Relaxed structures from a DFT study of the aqueous cleavage of the Si-O bond of Si(OH)3-OH by H3PO4; 3 further explicit waters

They can include metastable forms and fragments. Learned potentials proposed many of the starting structures.

The reactants' complex (13 H, 11 O, 1 P and 1 Si atoms, singlet), relaxed in B3LYP-D4 in a continuum of water:
26
pbc="F F F"
O -2.062 -1.321 -0.692
Si -1.397 -1.579 0.772
O -1.999 -3.024 1.237
O -1.781 -0.449 1.886
O 0.251 -1.587 0.675
O 1.693 2.845 2.128
P 1.067 1.767 1.158
O -0.426 1.788 1.084
O 1.605 0.392 1.701
O 1.787 2.126 -0.17
O 1.406 -1.836 -1.731
O 0.975 0.884 -2.204
O -1.603 1.272 -1.346
H -1.986 -0.395 -1.037
H -1.669 -3.429 2.052
H 0.967 -2.435 -2.357
H 0.675 -1.77 -0.207
H 1.355 2.823 3.041
H -1.359 0.433 1.738
H 1.109 -0.415 1.344
H 1.143 -0.08 -2.09
H 2.336 -2.114 -1.72
H 1.475 1.597 -1.022
H 0.001 0.994 -2.092
H -1.278 1.626 -0.484
H -2.283 1.887 -1.662

The products' complex (13 H, 11 O, 1 P and 1 Si atoms, singlet), relaxed in B3LYP-D4 in a continuum of water:
26
pbc="F F F"
O 0.904 2.918 0.106
Si -0.221 1.75 -0.046
O -0.771 1.363 1.418
O -1.451 2.18 -1.038
O 0.717 -0.367 2.778
O 1.428 -1.867 -0.937
P 0.242 -1.035 -1.255
O 0.48 0.46 -0.795
O -0.039 -0.975 -2.789
O -1.099 -1.498 -0.602
O -1.836 0.768 -3.41
O -1.08 -2.178 1.853
O 2.834 -1.056 1.279
H 1.327 3.285 -0.685
H -0.211 0.779 2.002
H -1.82 1.34 -2.609
H -0.418 -1.59 2.3
H 2.382 -1.35 0.451
H -2.727 0.385 -3.433
H 3.386 -0.305 1.013
H -0.772 -0.319 -3.078
H -1.951 2.996 -0.88
H 0.962 -0.238 3.707
H -0.754 -3.082 1.978
H 1.558 -0.577 2.284
H -1.07 -1.788 0.39

An intermediate (13 H, 11 O, 1 P and 1 Si atoms, singlet), relaxed in B3LYP-D4 in a continuum of water:
26
pbc="F F F"
O -1.407 1.643 -1.435
Si 0.041 0.798 -1.49
O -0.016 -0.897 -1.319
O 0.062 0.8 -3.202
O 1.527 1.528 -1.332
O 0.334 -0.154 2.758
P -0.633 0.025 1.568
O -1.043 -1.39 1.013
O -0.04 0.831 0.431
O -1.871 0.701 2.207
O -3.288 1.873 0.474
O 2.361 -2.001 -0.296
O 2.43 -1.459 2.327
H -1.728 1.881 -2.318
H -0.162 -1.364 -2.157
H 0.907 0.561 -3.607
H 1.823 1.645 -0.418
H 1.208 -0.715 2.585
H -0.746 -1.466 0.057
H -2.653 1.813 -0.29
H -4.064 1.353 0.209
H -2.512 1.169 1.531
H 1.537 -1.62 -0.67
H 3.08 -1.561 -0.775
H 2.418 -2.31 2.794
H 2.433 -1.684 1.354

An intermediate (13 H, 11 O, 1 P and 1 Si atoms, singlet), relaxed in B3LYP-D4 in a continuum of water:
26
pbc="F F F"
O 0.792 2.57 0.551
Si -0.195 1.248 0.491
O -1.692 1.234 1.202
O -1.135 2.179 -1.004
O 0.66 0.405 1.739
O 1.388 -2.037 -1.046
P -0.035 -1.392 -1.141
O 0.141 0.086 -0.661
O -0.581 -1.475 -2.519
O -0.998 -2.114 -0.137
O -1.876 0.834 -3.1
O -0.249 -2.106 2.33
O 2.759 -1.131 0.936
H 0.597 3.276 -0.082
H -1.713 0.816 2.075
H -1.427 1.644 -1.819
H 0.139 -1.197 2.285
H 1.977 -1.707 -0.274
H -1.416 -0.039 -2.998
H 3.512 -0.594 0.646
H -1.508 1.228 -3.905
H -1.897 2.714 -0.73
H 0.86 0.934 2.526
H 0.5 -2.698 2.504
H 2.093 -0.489 1.291
H -0.694 -2.189 0.837

An intermediate (13 H, 11 O, 1 P and 1 Si atoms, singlet), relaxed in B3LYP-D4 in a continuum of water:
26
pbc="F F F"
O 1.043 2.046 1.24
Si -0.135 1.216 0.444
O -1.736 1.562 0.608
O -0.085 2.435 -0.993
O -0.184 0.035 1.863
O 1.351 -2.212 -0.816
P 0.107 -1.334 -1.307
O 0.394 0.073 -0.618
O 0.24 -1.158 -2.792
O -1.189 -1.901 -0.801
O 1.853 -1.677 1.827
O -2.017 -1.727 1.689
O -0.008 1.464 -3.343
H 1.449 2.775 0.749
H -2.207 1.203 1.375
H -0.056 2.056 -1.959
H 0.637 -0.531 1.951
H 1.541 -2.124 0.153
H 2.753 -1.338 1.964
H 0.113 0.48 -3.221
H 1.753 -2.404 2.465
H -0.704 3.184 -0.969
H -0.965 -0.636 1.873
H -2.922 -1.38 1.715
H 0.78 1.768 -3.819
H -1.805 -1.875 0.722

An intermediate (13 H, 11 O, 1 P and 1 Si atoms, singlet), relaxed in B3LYP-D4 in a continuum of water:
26
pbc="F F F"
O -0.98 -0.453 -0.653
Si -0.102 0.773 0.031
O -0.676 1.585 1.336
O 1.161 1.377 -0.861
O -1.276 2.113 -1.017
O 0.082 -2.592 0.434
P 1.178 -1.779 1.245
O 0.939 -0.289 0.909
O 1.132 -2.081 2.698
O 2.581 -2.15 0.639
O 3.067 -0.606 -1.413
O -2.816 0.478 -2.475
O -0.047 0.34 3.721
H -1.69 -0.279 -1.308
H -0.438 1.178 2.207
H 0.945 2.064 -1.508
H -1.932 1.706 -1.642
H -0.473 -1.976 -0.122
H 2.802 -1.62 -0.201
H -0.831 0.136 4.254
H 2.853 -0.999 -2.273
H 2.427 0.135 -1.299
H -1.781 2.691 -0.42
H -3.775 0.421 -2.334
H 0.332 -0.533 3.481
H -2.681 0.359 -3.429
